Relaxed crystal structures

La3BiO (Pm-3m), relaxed in r2SCAN+rVV10:
{"group": "Pm-3m", "cell": {"a": 5.05}, "sites": [["La", "3c", 0, 0.5, 0.5], ["Bi", "1a", 0, 0, 0], ["O", "1b", 0.5, 0.5, 0.5]]}

Sc3SbO (Pm-3m), relaxed in r2SCAN+rVV10:
{"group": "Pm-3m", "cell": {"a": 4.413}, "sites": [["Sc", "3c", 0, 0.5, 0.5], ["Sb", "1a", 0, 0, 0], ["O", "1b", 0.5, 0.5, 0.5]]}

Sc3SnO (Pm-3m), relaxed in r2SCAN+rVV10:
{"group": "Pm-3m", "cell": {"a": 4.419}, "sites": [["Sc", "3c", 0, 0.5, 0.5], ["Sn", "1a", 0, 0, 0], ["O", "1b", 0.5, 0.5, 0.5]]}

La3AsO (Pm-3m), relaxed in r2SCAN+rVV10:
{"group": "Pm-3m", "cell": {"a": 4.915}, "sites": [["La", "3c", 0, 0.5, 0.5], ["As", "1a", 0, 0, 0], ["O", "1b", 0.5, 0.5, 0.5]]}

La3SbO (Pm-3m), relaxed in r2SCAN+rVV10:
{"group": "Pm-3m", "cell": {"a": 5.012}, "sites": [["La", "3c", 0, 0.5, 0.5], ["Sb", "1a", 0, 0, 0], ["O", "1b", 0.5, 0.5, 0.5]]}

Sc3BiO (Pm-3m), relaxed in r2SCAN+rVV10:
{"group": "Pm-3m", "cell": {"a": 4.479}, "sites": [["Sc", "3c", 0, 0.5, 0.5], ["Bi", "1a", 0, 0, 0], ["O", "1b", 0.5, 0.5, 0.5]]}

Sc3BiO (Pm-3m), relaxed in r2SCANh:
{"group": "Pm-3m", "cell": {"a": 4.51}, "sites": [["Sc", "3c", 0, 0.5, 0.5], ["Bi", "1a", 0, 0, 0], ["O", "1b", 0.5, 0.5, 0.5]]}

La3TlO (Pm-3m), relaxed in r2SCAN+rVV10:
{"group": "Pm-3m", "cell": {"a": 5.059}, "sites": [["La", "3c", 0, 0.5, 0.5], ["Tl", "1a", 0, 0, 0], ["O", "1b", 0.5, 0.5, 0.5]]}

La3PbO (Pm-3m), relaxed in r2SCAN+rVV10:
{"group": "Pm-3m", "cell": {"a": 5.057}, "sites": [["La", "3c", 0, 0.5, 0.5], ["Pb", "1a", 0, 0, 0], ["O", "1b", 0.5, 0.5, 0.5]]}

Sc3InO (Pm-3m), relaxed in r2SCAN+rVV10:
{"group": "Pm-3m", "cell": {"a": 4.419}, "sites": [["Sc", "3c", 0, 0.5, 0.5], ["In", "1a", 0, 0, 0], ["O", "1b", 0.5, 0.5, 0.5]]}
